Relaxed structures from a DFT study of SiH2Cl2 adsorbed on Ni-terminated δ-Ni2Si(100) (axes b < a < c)

They can include metastable forms and reference structures, such as a clean host or a free molecule. Learned potentials proposed many of the starting structures, and made any amorphous part.

A slab (Cl2H2Ni48Si25), relaxed in rev-vdW-DF2 with the first 32 atoms held:
77
Lattice="10.2355 0 0 -0.551 10.2207 0 0 0 22.5" pbc="T T F"
Ni 0.311 1.679 6
Ni 7.85 4.234 6
Ni 5.154 6.789 6
Ni 2.457 9.344 6
Ni 4.737 0.949 6.646
Ni 2.041 3.504 6.646
Ni 9.58 6.059 6.646
Ni 6.883 8.614 6.646
Si 9.008 0.055 6.872
Si 6.311 2.61 6.872
Si 3.615 5.165 6.872
Si 0.918 7.72 6.872
Si 2.542 1.332 7.232
Si -0.155 3.887 7.232
Si 7.384 6.443 7.232
Si 4.687 8.998 7.232
Ni 8.507 2.226 7.459
Ni 5.81 4.782 7.459
Ni 3.114 7.337 7.459
Ni 0.417 9.892 7.459
Ni 6.777 0.401 8.104
Ni 4.081 2.956 8.104
Ni 1.384 5.511 8.104
Ni 8.923 8.067 8.104
Ni 0.762 2.154 8.508
Ni 8.3 4.709 8.508
Ni 5.604 7.264 8.508
Ni 2.907 9.819 8.508
Ni 9.268 0.329 9.154
Ni 6.571 2.884 9.154
Ni 3.874 5.439 9.154
Ni 1.178 7.994 9.154
Si 2.311 3.77 9.319
Si 9.822 6.33 9.277
Si 5.004 1.218 9.364
Si 7.131 8.893 9.373
Si 3.368 7.603 9.696
Si 8.739 2.472 9.787
Si 6.024 5.034 9.809
Si 0.645 10.139 9.775
Ni 2.781 1.573 9.931
Ni 0.103 4.152 9.893
Ni 7.596 6.683 9.938
Ni 4.929 9.246 9.967
Ni 7.2 0.843 10.54
Ni 4.521 3.376 10.537
Ni 1.927 5.986 10.627
Ni 9.274 8.536 10.55
Ni 0.36 1.747 11.033
Ni 2.514 9.303 11.033
Ni 7.892 4.263 11.054
Ni 4.997 6.839 11.142
Ni 2.04 3.505 11.543
Ni 9.568 6.019 11.487
Ni 4.698 0.913 11.598
Ni 6.858 8.53 11.622
Si 0.877 7.681 11.848
Ni 8.486 2.172 12.224
Si -0.175 3.848 12.206
Ni 5.8 4.761 12.212
Si 3.558 5.144 12.235
Ni 0.405 9.899 12.16
Si 2.531 1.34 12.265
Si 6.245 2.534 12.28
Si 7.421 6.414 12.29
Si 4.649 8.957 12.304
Si 8.375 10.166 12.262
Ni 3.001 7.388 12.744
Ni 6.734 0.346 12.887
Ni 4.044 2.952 12.893
Ni 1.312 5.446 12.957
Ni 9.024 8.008 12.958
H 2.886 8.076 14.165
H 0.874 5.327 14.439
Si 1.738 6.852 14.58
Cl -0.038 8.026 15.049
Cl 2.538 6.478 16.444

A slab (Cl2H2Ni48Si25), relaxed in rev-vdW-DF2 with the first 32 atoms held:
77
Lattice="10.2355 0 0 -0.551 10.2207 0 0 0 22.5" pbc="T T F"
Ni 0.311 1.679 6
Ni 7.85 4.234 6
Ni 5.154 6.789 6
Ni 2.457 9.344 6
Ni 4.737 0.949 6.646
Ni 2.041 3.504 6.646
Ni 9.58 6.059 6.646
Ni 6.883 8.614 6.646
Si 9.008 0.055 6.872
Si 6.311 2.61 6.872
Si 3.615 5.165 6.872
Si 0.918 7.72 6.872
Si 2.542 1.332 7.232
Si -0.155 3.887 7.232
Si 7.384 6.443 7.232
Si 4.687 8.998 7.232
Ni 8.507 2.226 7.459
Ni 5.81 4.782 7.459
Ni 3.114 7.337 7.459
Ni 0.417 9.892 7.459
Ni 6.777 0.401 8.104
Ni 4.081 2.956 8.104
Ni 1.384 5.511 8.104
Ni 8.923 8.067 8.104
Ni 0.762 2.154 8.508
Ni 8.3 4.709 8.508
Ni 5.604 7.264 8.508
Ni 2.907 9.819 8.508
Ni 9.268 0.329 9.154
Ni 6.571 2.884 9.154
Ni 3.874 5.439 9.154
Ni 1.178 7.994 9.154
Si 9.832 6.325 9.241
Si 4.998 1.224 9.343
Si 2.308 3.773 9.359
Si 7.137 8.895 9.359
Si 8.73 2.454 9.797
Si 6.025 5.017 9.797
Si 3.345 7.568 9.786
Si 0.636 10.136 9.786
Ni 2.779 1.579 9.929
Ni 0.077 4.126 9.9
Ni 7.61 6.687 9.9
Ni 4.921 9.248 9.929
Ni 7.191 0.839 10.546
Ni 4.496 3.393 10.546
Ni 1.823 5.909 10.571
Ni 9.296 8.526 10.571
Ni 0.37 1.737 11.034
Ni 5.208 6.851 11.034
Ni 2.506 9.396 11.038
Ni 7.846 4.229 11.085
Ni 9.545 6.023 11.422
Ni 4.731 0.942 11.572
Ni 1.995 3.507 11.604
Ni 6.889 8.568 11.604
Si 0.914 7.715 11.923
Ni 8.509 2.143 12.24
Si -0.209 3.879 12.215
Ni 5.727 4.779 12.24
Si 7.379 6.388 12.215
Ni 3.122 7.309 12.22
Ni 0.388 9.899 12.22
Si 2.539 1.327 12.256
Si 6.271 2.567 12.275
Si 4.682 8.994 12.256
Si 3.471 5.085 12.369
Si 8.385 10.127 12.369
Ni 6.736 0.374 12.907
Ni 4.056 2.913 12.907
Ni 1.197 5.602 12.954
Ni 9.023 7.884 12.954
H 1.264 5.487 14.472
H 8.905 7.945 14.472
Si -0.064 6.684 14.556
Cl 8.966 5.412 15.687
Cl 1.043 7.852 15.879

A slab (Cl2H2Ni48Si25), relaxed in rev-vdW-DF2 with the first 32 atoms held:
77
Lattice="10.2355 0 0 -0.551 10.2207 0 0 0 22.5" pbc="T T F"
Ni 0.311 1.679 6
Ni 7.85 4.234 6
Ni 5.154 6.789 6
Ni 2.457 9.344 6
Ni 4.737 0.949 6.646
Ni 2.041 3.504 6.646
Ni 9.58 6.059 6.646
Ni 6.883 8.614 6.646
Si 9.008 0.055 6.872
Si 6.311 2.61 6.872
Si 3.615 5.165 6.872
Si 0.918 7.72 6.872
Si 2.542 1.332 7.232
Si -0.155 3.887 7.232
Si 7.384 6.443 7.232
Si 4.687 8.998 7.232
Ni 8.507 2.226 7.459
Ni 5.81 4.782 7.459
Ni 3.114 7.337 7.459
Ni 0.417 9.892 7.459
Ni 6.777 0.401 8.104
Ni 4.081 2.956 8.104
Ni 1.384 5.511 8.104
Ni 8.923 8.067 8.104
Ni 0.762 2.154 8.508
Ni 8.3 4.709 8.508
Ni 5.604 7.264 8.508
Ni 2.907 9.819 8.508
Ni 9.268 0.329 9.154
Ni 6.571 2.884 9.154
Ni 3.874 5.439 9.154
Ni 1.178 7.994 9.154
Si 2.306 3.772 9.316
Si 9.834 6.338 9.316
Si 5.002 1.218 9.358
Si 7.137 8.893 9.359
Si 3.359 7.595 9.72
Si 8.739 2.471 9.79
Si 6.036 5.023 9.791
Si 0.646 10.13 9.791
Ni 2.775 1.569 9.929
Ni 0.099 4.155 9.907
Ni 7.608 6.688 9.929
Ni 4.923 9.246 9.944
Ni 7.199 0.846 10.54
Ni 4.519 3.365 10.533
Ni 9.307 8.527 10.533
Ni 1.877 6.032 10.643
Ni 0.346 1.727 11.048
Ni 7.897 4.271 11.048
Ni 5.082 6.819 11.065
Ni 2.491 9.275 11.065
Ni 2.012 3.493 11.536
Ni 9.57 6.03 11.536
Ni 4.681 0.903 11.59
Ni 6.84 8.555 11.591
Si 3.56 5.106 12.111
Si 0.862 7.663 12.112
Ni 8.474 2.191 12.227
Si -0.175 3.866 12.229
Ni 5.793 4.742 12.202
Ni 0.379 9.873 12.202
Si 2.509 1.321 12.26
Si 6.229 2.518 12.282
Si 7.375 6.409 12.26
Si 4.653 8.961 12.272
Si 8.369 10.188 12.282
Ni 3.098 7.321 12.655
Ni 6.726 0.346 12.89
Ni 4.023 2.939 12.881
Ni 8.909 8.008 12.882
Ni 1.34 5.464 12.994
H 3.521 7.767 14.077
H 1.166 5.277 14.533
Si 2.358 6.537 14.658
Cl 3.708 5.541 15.876
Cl 1.291 7.826 15.882

A slab (Cl2H2Ni48Si25), relaxed in rev-vdW-DF2 with the first 32 atoms held:
77
Lattice="10.2355 0 0 -0.551 10.2207 0 0 0 22.5" pbc="T T F"
Ni 0.311 1.679 6
Ni 7.85 4.234 6
Ni 5.154 6.789 6
Ni 2.457 9.344 6
Ni 4.737 0.949 6.646
Ni 2.041 3.504 6.646
Ni 9.58 6.059 6.646
Ni 6.883 8.614 6.646
Si 9.008 0.055 6.872
Si 6.311 2.61 6.872
Si 3.615 5.165 6.872
Si 0.918 7.72 6.872
Si 2.542 1.332 7.232
Si -0.155 3.887 7.232
Si 7.384 6.443 7.232
Si 4.687 8.998 7.232
Ni 8.507 2.226 7.459
Ni 5.81 4.782 7.459
Ni 3.114 7.337 7.459
Ni 0.417 9.892 7.459
Ni 6.777 0.401 8.104
Ni 4.081 2.956 8.104
Ni 1.384 5.511 8.104
Ni 8.923 8.067 8.104
Ni 0.762 2.154 8.508
Ni 8.3 4.709 8.508
Ni 5.604 7.264 8.508
Ni 2.907 9.819 8.508
Ni 9.268 0.329 9.154
Ni 6.571 2.884 9.154
Ni 3.874 5.439 9.154
Ni 1.178 7.994 9.154
Si 9.833 6.311 9.232
Si 7.135 8.899 9.338
Si 4.996 1.23 9.36
Si 2.306 3.77 9.386
Si 0.662 10.157 9.716
Si 8.744 2.446 9.814
Si 6.033 5.025 9.794
Si 3.35 7.577 9.779
Ni 0.069 4.105 9.931
Ni 7.627 6.708 9.893
Ni 4.921 9.254 9.928
Ni 2.777 1.589 9.956
Ni 7.183 0.85 10.545
Ni 4.497 3.393 10.542
Ni 1.835 5.883 10.556
Ni 9.333 8.632 10.616
Ni 5.22 6.862 11.029
Ni 2.454 9.418 11.024
Ni 0.371 1.559 11.124
Ni 7.842 4.24 11.078
Ni 9.54 6.027 11.416
Ni 4.721 0.928 11.594
Ni 1.939 3.498 11.642
Ni 6.9 8.598 11.575
Si 0.903 7.726 11.761
Ni 8.5 2.175 12.231
Ni 5.711 4.776 12.233
Si 7.344 6.386 12.194
Ni 3.121 7.325 12.172
Si 2.517 1.314 12.282
Si 6.255 2.563 12.286
Si 10.013 3.92 12.281
Si 3.451 5.086 12.326
Si 4.693 8.994 12.262
Si 8.451 10.166 12.311
Ni 0.478 9.81 12.651
Ni 6.767 0.371 12.9
Ni 4.033 2.921 12.892
Ni 8.947 7.88 12.928
Ni 1.194 5.716 12.979
H 1.562 6.103 14.428
H 8.744 7.909 14.438
Si 0.117 7.097 14.486
Cl 1.146 8.983 14.902
Cl 9.84 6.333 16.349

A slab (Cl2H2Ni48Si25), relaxed in rev-vdW-DF2 with the first 32 atoms held:
77
Lattice="10.2355 0 0 -0.551 10.2207 0 0 0 22.5" pbc="T T F"
Ni 0.311 1.679 6
Ni 7.85 4.234 6
Ni 5.154 6.789 6
Ni 2.457 9.344 6
Ni 4.737 0.949 6.646
Ni 2.041 3.504 6.646
Ni 9.58 6.059 6.646
Ni 6.883 8.614 6.646
Si 9.008 0.055 6.872
Si 6.311 2.61 6.872
Si 3.615 5.165 6.872
Si 0.918 7.72 6.872
Si 2.542 1.332 7.232
Si -0.155 3.887 7.232
Si 7.384 6.443 7.232
Si 4.687 8.998 7.232
Ni 8.507 2.226 7.459
Ni 5.81 4.782 7.459
Ni 3.114 7.337 7.459
Ni 0.417 9.892 7.459
Ni 6.777 0.401 8.104
Ni 4.081 2.956 8.104
Ni 1.384 5.511 8.104
Ni 8.923 8.067 8.104
Ni 0.762 2.154 8.508
Ni 8.3 4.709 8.508
Ni 5.604 7.264 8.508
Ni 2.907 9.819 8.508
Ni 9.268 0.329 9.154
Ni 6.571 2.884 9.154
Ni 3.874 5.439 9.154
Ni 1.178 7.994 9.154
Si 7.135 8.88 9.241
Si 2.301 3.779 9.343
Si 4.991 1.23 9.359
Si 9.847 6.328 9.359
Si 8.726 2.47 9.786
Si 6.033 5.009 9.797
Si 3.328 7.572 9.797
Si 0.648 10.123 9.786
Ni 2.775 1.582 9.929
Ni 0.082 4.134 9.929
Ni 7.616 6.681 9.899
Ni 4.913 9.242 9.899
Ni 4.494 3.394 10.546
Ni 1.799 5.948 10.546
Ni 7.15 0.86 10.572
Ni 9.361 8.464 10.572
Ni 0.36 1.73 11.038
Ni 7.909 4.291 11.034
Ni 2.511 9.406 11.034
Ni 5.149 6.784 11.086
Ni 6.848 8.577 11.422
Ni 4.742 0.903 11.604
Ni 2.034 3.496 11.572
Ni 9.533 6.062 11.604
Si 9.003 0.049 11.926
Ni 8.478 2.233 12.221
Ni 5.812 4.697 12.24
Si 7.33 6.433 12.214
Ni 3.029 7.334 12.24
Si 4.681 8.943 12.213
Ni 0.425 9.863 12.221
Si 2.536 1.328 12.256
Si -0.158 3.882 12.256
Si 3.574 5.122 12.275
Si 6.239 2.461 12.371
Si 0.773 7.64 12.371
Ni 4.039 2.928 12.907
Ni 1.358 5.468 12.907
Ni 6.877 0.217 12.955
Ni 8.734 8.156 12.954
H 6.751 0.269 14.473
H 8.796 8.038 14.473
Si 7.464 9.227 14.558
Cl 6.251 7.944 15.668
Cl 9.107 0.163 15.903
